Relaxed crystal structures

Y2IrTaO7 (Imma), relaxed in r2SCAN:
{"group": "Imma", "cell": {"a": 7.38, "b": 7.16, "c": 10.212}, "sites": [["Ir", "4a", 0, 0, 0], ["Ta", "4c", 0.25, 0.25, 0.25], ["Y", "4b", 0, 0, 0.5], ["Y", "4d", 0.25, 0.25, 0.75], ["O", "4e", 0, 0.25, 0.6212], ["O", "4e", 0, 0.25, 0.8971], ["O", "4e", 0, 0.25, 0.3214], ["O", "16j", 0.2176, 0.0436, 0.1233]]}

PbYTaO6 (P21/c), relaxed in r2SCAN:
{"group": "P2_1/c", "cell": {"a": 5.362, "b": 15.263, "c": 5.659, "beta": 89.31}, "sites": [["Y", "4e", 0.7504, 0.0015, 0.2273], ["Ta", "4e", 0.3088, 0.1625, 0.3074], ["Pb", "4e", 0.8027, 0.167, 0.6922], ["O", "4e", 0.43, 0.0875, 0.0772], ["O", "4e", 0.9352, 0.0771, 0.9234], ["O", "4e", 1.0352, 0.0917, 0.424], ["O", "4e", 0.5076, 0.088, 0.5502], ["O", "4e", 0.1582, 0.2557, 0.1236], ["O", "4e", 0.6226, 0.2679, 0.8827]]}

PbY2TiTa2O12 (P21), relaxed in r2SCAN:
{"group": "P2_1", "cell": {"a": 5.275, "b": 14.935, "c": 5.606, "beta": 89.4}, "sites": [["Y", "2a", 0.764, 0.0015, 0.9643], ["Y", "2a", 0.2575, 1.0006, 0.5031], ["Ta", "2a", 0.3247, 0.1681, 0.0474], ["Ta", "2a", 0.6903, 0.8366, 0.4167], ["Pb", "2a", 0.8129, 0.1721, 0.4355], ["Ti", "2a", 0.1936, 0.8396, 0.0582], ["O", "2a", 0.4419, 0.0924, 0.8115], ["O", "2a", 0.9478, 0.0779, 0.6664], ["O", "2a", 0.0523, 0.0933, 0.168], ["O", "2a", 0.5292, 0.0885, 0.283], ["O", "2a", 0.1388, 0.2607, 0.8816], ["O", "2a", 0.6357, 0.2721, 0.6355], ["O", "2a", 0.5928, 0.9195, 0.6435], ["O", "2a", 0.0945, 0.9122, 0.8302], ["O", "2a", 0.976, 0.9094, 0.2978], ["O", "2a", 0.4788, 0.9086, 0.1654], ["O", "2a", 0.8221, 0.7442, 0.6205], ["O", "2a", 0.3619, 0.7437, 0.8865]]}

PbYTaO6 (C2/c), relaxed in r2SCAN:
{"group": "C2/c", "cell": {"a": 5.256, "b": 16.768, "c": 5.413, "beta": 100.9}, "sites": [["Ta", "4e", 0.5, 0.059, 0.75], ["Y", "4e", 0, 0.0851, 0.25], ["Pb", "4e", 0, 0.2284, 0.75], ["O", "8f", 0.2696, 0.0171, 0.9775], ["O", "8f", 0.2592, 0.1365, 0.6058], ["O", "8f", 0.2165, 0.1831, 0.1084]]}

PbY2TiTa2O12 (P-1), relaxed in r2SCAN:
{"group": "P-1", "cell": {"a": 5.274, "b": 14.949, "c": 5.607, "alpha": 88.88, "beta": 89.45, "gamma": 90.87}, "sites": [["Y", "2i", 0.753, 0.0015, 0.2298], ["Y", "2i", 0.7532, 0.5003, 0.729], ["Ta", "2i", 0.3193, 0.1673, 0.3017], ["Ta", "2i", 0.312, 0.3361, 0.8295], ["Pb", "2i", 0.808, 0.1729, 0.6885], ["Ti", "2i", 0.8089, 0.3402, 0.1876], ["O", "2i", 0.4344, 0.0923, 0.0695], ["O", "2i", 0.9353, 0.078, 0.9203], ["O", "2i", 0.0423, 0.0938, 0.4237], ["O", "2i", 0.5181, 0.0904, 0.5425], ["O", "2i", 0.1391, 0.2615, 0.1313], ["O", "2i", 0.6362, 0.2733, 0.8849], ["O", "2i", 0.4111, 0.4196, 0.5986], ["O", "2i", 0.9141, 0.4135, 0.4124], ["O", "2i", 0.0299, 0.4095, 0.9441], ["O", "2i", 0.5283, 0.4103, 0.0756], ["O", "2i", 0.176, 0.245, 0.6289], ["O", "2i", 0.6372, 0.2451, 0.3635]]}

TlY2Ta3O12 (P2/c), relaxed in r2SCAN:
{"group": "P2/c", "cell": {"a": 5.086, "b": 17.024, "c": 5.254, "beta": 94.87}, "sites": [["Tl", "2e", 0, 0.9318, 0.25], ["Y", "2e", 0, 0.5901, 0.25], ["Y", "2e", 0, 0.2627, 0.25], ["Ta", "2f", 0.5, 0.1106, 0.25], ["Ta", "2f", 0.5, 0.4375, 0.25], ["Ta", "2f", 0.5, 0.7672, 0.25], ["O", "4g", 0.2712, 0.1418, 0.5287], ["O", "4g", 0.2733, 0.4762, 0.5099], ["O", "4g", 0.2986, 0.8002, 0.5356], ["O", "4g", 0.2509, 0.0387, 0.0979], ["O", "4g", 0.2483, 0.3677, 0.1017], ["O", "4g", 0.2461, 0.6973, 0.1047]]}

PbYTaO6 (P2/c), relaxed in r2SCAN:
{"group": "P2/c", "cell": {"a": 5.121, "b": 16.983, "c": 5.304, "beta": 94.24}, "sites": [["Pb", "2e", 0, 0.9285, 0.25], ["Y", "2e", 0, 0.5879, 0.25], ["Y", "2e", 0, 0.2634, 0.25], ["Pb", "2f", 0.5, 0.1056, 0.25], ["Ta", "2f", 0.5, 0.4366, 0.25], ["Ta", "2f", 0.5, 0.762, 0.25], ["O", "4g", 0.2456, 0.1467, 0.5411], ["O", "4g", 0.2716, 0.4776, 0.5026], ["O", "4g", 0.2995, 0.7985, 0.5267], ["O", "4g", 0.237, 0.0271, 0.0632], ["O", "4g", 0.2503, 0.3677, 0.0988], ["O", "4g", 0.247, 0.6935, 0.1004]]}

PbY2SnTa2O12 (P2/c), relaxed in r2SCAN:
{"group": "P2/c", "cell": {"a": 5.077, "b": 16.949, "c": 5.27, "beta": 94.54}, "sites": [["Pb", "2e", 0, 0.9328, 0.25], ["Y", "2e", 0, 0.59, 0.25], ["Y", "2e", 0, 0.2617, 0.25], ["Sn", "2f", 0.5, 0.109, 0.25], ["Ta", "2f", 0.5, 0.4369, 0.25], ["Ta", "2f", 0.5, 0.7669, 0.25], ["O", "4g", 0.256, 0.1416, 0.5397], ["O", "4g", 0.2722, 0.4766, 0.5075], ["O", "4g", 0.3018, 0.8018, 0.5348], ["O", "4g", 0.2409, 0.0322, 0.0798], ["O", "4g", 0.2492, 0.3669, 0.1007], ["O", "4g", 0.2451, 0.6971, 0.104]]}

PbY2HfTa2O12 (P2/c), relaxed in r2SCAN:
{"group": "P2/c", "cell": {"a": 5.086, "b": 17.061, "c": 5.269, "beta": 93.77}, "sites": [["Pb", "2e", 0, 0.934, 0.25], ["Y", "2e", 0, 0.591, 0.25], ["Y", "2e", 0, 0.2638, 0.25], ["Hf", "2f", 0.5, 0.1093, 0.25], ["Ta", "2f", 0.5, 0.4373, 0.25], ["Ta", "2f", 0.5, 0.7669, 0.25], ["O", "4g", 0.2596, 0.1405, 0.547], ["O", "4g", 0.2745, 0.4758, 0.5131], ["O", "4g", 0.302, 0.8001, 0.5377], ["O", "4g", 0.2359, 0.0337, 0.083], ["O", "4g", 0.2486, 0.3684, 0.1009], ["O", "4g", 0.2472, 0.6978, 0.1025]]}

Y2BiInTa2O12 (P2/c), relaxed in r2SCAN:
{"group": "P2/c", "cell": {"a": 5.099, "b": 16.927, "c": 5.28, "beta": 94.49}, "sites": [["In", "2e", 0, 0.9326, 0.25], ["Y", "2e", 0, 0.5898, 0.25], ["Y", "2e", 0, 0.2621, 0.25], ["Bi", "2f", 0.5, 0.1041, 0.25], ["Ta", "2f", 0.5, 0.4369, 0.25], ["Ta", "2f", 0.5, 0.7668, 0.25], ["O", "4g", 0.2553, 0.1427, 0.5388], ["O", "4g", 0.2726, 0.4767, 0.5072], ["O", "4g", 0.2964, 0.8012, 0.5315], ["O", "4g", 0.2368, 0.0289, 0.0718], ["O", "4g", 0.2494, 0.3671, 0.1009], ["O", "4g", 0.2457, 0.6968, 0.1048]]}

Y3BiTa2O12 (P2/c), relaxed in PBEsol:
{"group": "P2/c", "cell": {"a": 5.146, "b": 16.314, "c": 5.34, "beta": 96.07}, "sites": [["Y", "2e", 0, 0.9194, 0.25], ["Y", "2e", 0, 0.587, 0.25], ["Y", "2e", 0, 0.2581, 0.25], ["Bi", "2f", 0.5, 0.0981, 0.25], ["Ta", "2f", 0.5, 0.4351, 0.25], ["Ta", "2f", 0.5, 0.7643, 0.25], ["O", "4g", 0.256, 0.1527, 0.4914], ["O", "4g", 0.2673, 0.4804, 0.4878], ["O", "4g", 0.2654, 0.8103, 0.4837], ["O", "4g", 0.2412, 0.0196, 0.0688], ["O", "4g", 0.2516, 0.3615, 0.0989], ["O", "4g", 0.2498, 0.6906, 0.1002]]}

LaY2BiTa2O12 (P2/c), relaxed in r2SCAN:
{"group": "P2/c", "cell": {"a": 5.217, "b": 16.784, "c": 5.417, "beta": 96.37}, "sites": [["La", "2e", 0, 0.9185, 0.25], ["Y", "2e", 0, 0.5846, 0.25], ["Y", "2e", 0, 0.2651, 0.25], ["Bi", "2f", 0.5, 0.1114, 0.25], ["Ta", "2f", 0.5, 0.4375, 0.25], ["Ta", "2f", 0.5, 0.7572, 0.25], ["O", "4g", 0.2621, 0.161, 0.4927], ["O", "4g", 0.27, 0.4802, 0.4878], ["O", "4g", 0.2734, 0.7998, 0.4911], ["O", "4g", 0.2496, 0.0294, 0.0987], ["O", "4g", 0.2519, 0.3665, 0.1025], ["O", "4g", 0.2495, 0.6864, 0.1042]]}

LaY2BiTa2O12 (P2/c), relaxed in PBEsol:
{"group": "P2/c", "cell": {"a": 5.203, "b": 16.655, "c": 5.397, "beta": 96.58}, "sites": [["La", "2e", 0, 0.9179, 0.25], ["Y", "2e", 0, 0.5845, 0.25], ["Y", "2e", 0, 0.265, 0.25], ["Bi", "2f", 0.5, 0.1102, 0.25], ["Ta", "2f", 0.5, 0.4375, 0.25], ["Ta", "2f", 0.5, 0.7575, 0.25], ["O", "4g", 0.2606, 0.1616, 0.4922], ["O", "4g", 0.2689, 0.4809, 0.4871], ["O", "4g", 0.2714, 0.8006, 0.4897], ["O", "4g", 0.2485, 0.0271, 0.0957], ["O", "4g", 0.2506, 0.3656, 0.1026], ["O", "4g", 0.2479, 0.6857, 0.1044]]}

TlY2BiTa2O12 (P2/c), relaxed in r2SCAN:
{"group": "P2/c", "cell": {"a": 5.141, "b": 17.005, "c": 5.307, "beta": 95.55}, "sites": [["Tl", "2e", 0, 0.9274, 0.25], ["Y", "2e", 0, 0.587, 0.25], ["Y", "2e", 0, 0.264, 0.25], ["Bi", "2f", 0.5, 0.1097, 0.25], ["Ta", "2f", 0.5, 0.4376, 0.25], ["Ta", "2f", 0.5, 0.7618, 0.25], ["O", "4g", 0.2552, 0.1501, 0.5236], ["O", "4g", 0.2719, 0.4777, 0.5014], ["O", "4g", 0.2939, 0.7972, 0.5232], ["O", "4g", 0.2471, 0.0313, 0.0718], ["O", "4g", 0.2494, 0.368, 0.1011], ["O", "4g", 0.2462, 0.6922, 0.1041]]}

Y2BiInTa2O12 (P2/c), relaxed in PBEsol:
{"group": "P2/c", "cell": {"a": 5.095, "b": 16.771, "c": 5.262, "beta": 94.77}, "sites": [["In", "2e", 0, 0.9303, 0.25], ["Y", "2e", 0, 0.5882, 0.25], ["Y", "2e", 0, 0.2615, 0.25], ["Bi", "2f", 0.5, 0.1031, 0.25], ["Ta", "2f", 0.5, 0.4364, 0.25], ["Ta", "2f", 0.5, 0.7651, 0.25], ["O", "4g", 0.251, 0.1452, 0.5331], ["O", "4g", 0.2698, 0.4782, 0.5017], ["O", "4g", 0.294, 0.8015, 0.5267], ["O", "4g", 0.2389, 0.0266, 0.066], ["O", "4g", 0.2489, 0.3658, 0.0991], ["O", "4g", 0.2452, 0.6944, 0.1025]]}

LaY2BiTa2O12 (C2/c), relaxed in r2SCAN:
{"group": "I2/a", "cell": {"a": 5.434, "b": 33.808, "c": 5.16, "beta": 94.67}, "sites": [["La", "4e", 0.25, 0.5412, 0], ["Y", "4e", 0.25, 0.868, 0], ["Y", "4e", 0.25, 0.2083, 0], ["Bi", "4e", 0.25, 0.0542, 0], ["Ta", "4e", 0.25, 0.3758, 0], ["Ta", "4e", 0.25, 0.7164, 0], ["O", "8f", 0.4063, 0.0146, 0.2513], ["O", "8f", -0.0012, 0.0802, 0.2184], ["O", "8f", 0.4844, 0.1003, 0.2856], ["O", "8f", 0.0894, 0.158, 0.2546], ["O", "8f", 0.9082, 0.1825, 0.7457], ["O", "8f", 0.5083, 0.24, 0.7097]]}
